Relaxed crystal structures

MgZnTe2 (P3m1), relaxed in r2SCAN+rVV10:
{"group": "P3m1", "cell": {"a": 4.411, "c": 7.3}, "sites": [["Mg", "1b", "1/3", "2/3", 0], ["Te", "1b", "1/3", "2/3", 0.3829], ["Zn", "1c", "2/3", "1/3", 0.4986], ["Te", "1c", "2/3", "1/3", 0.8605]]}

MgZnTe2 (R3m), relaxed in r2SCAN+rVV10:
{"group": "R3m", "cell": {"a": 4.411, "c": 43.665}, "sites": [["Mg", "3a", 0, 0, 0], ["Mg", "3a", 0, 0, 0.754], ["Zn", "3a", 0, 0, 0.2495], ["Zn", "3a", 0, 0, 0.5037], ["Te", "3a", 0, 0, 0.0637], ["Te", "3a", 0, 0, 0.31], ["Te", "3a", 0, 0, 0.564], ["Te", "3a", 0, 0, 0.8179]]}

Mg2CdZnTe4 (Cm), relaxed in r2SCAN+rVV10:
{"group": "Cm", "cell": {"a": 14.937, "b": 4.491, "c": 7.815, "beta": 99.86}, "sites": [["Mg", "2a", 0, 0, 0], ["Mg", "2a", 0.5047, 0, 0.5112], ["Zn", "2a", 0.2525, 0, 0.7556], ["Cd", "2a", 0.7531, 0, 0.2577], ["Te", "2a", 0.1893, 0, 0.0528], ["Te", "2a", 0.6945, 0, 0.5842], ["Te", "2a", 0.432, 0, 0.8147], ["Te", "2a", 0.9451, 0, 0.3197]]}

Mg3CdZn2Te6 (Cm), relaxed in r2SCAN+rVV10:
{"group": "Cm", "cell": {"a": 14.874, "b": 4.469, "c": 12.685, "beta": 115.35}, "sites": [["Mg", "2a", 0, 0, 0], ["Mg", "2a", 0.6651, 0, 0.343], ["Mg", "2a", 0.3318, 0, 0.6714], ["Cd", "2a", 0.3319, 0, 0.17], ["Zn", "2a", 0.0004, 0, 0.511], ["Zn", "2a", 0.6636, 0, 0.8318], ["Te", "2a", 0.1645, 0, 0.949], ["Te", "2a", 0.8381, 0, 0.3097], ["Te", "2a", 0.5021, 0, 0.6291], ["Te", "2a", 0.5037, 0, 0.1285], ["Te", "2a", 0.1586, 0, 0.4671], ["Te", "2a", 0.8265, 0, 0.7965]]}

MgZnTe2 (P3m1), relaxed in r2SCAN+rVV10:
{"group": "P3m1", "cell": {"a": 4.293, "c": 7.057}, "sites": [["Mg", "1a", 0, 0, 0], ["Te", "1b", "1/3", "2/3", 0.1722], ["Zn", "1b", "1/3", "2/3", 0.537], ["Te", "1c", "2/3", "1/3", 0.6884]]}
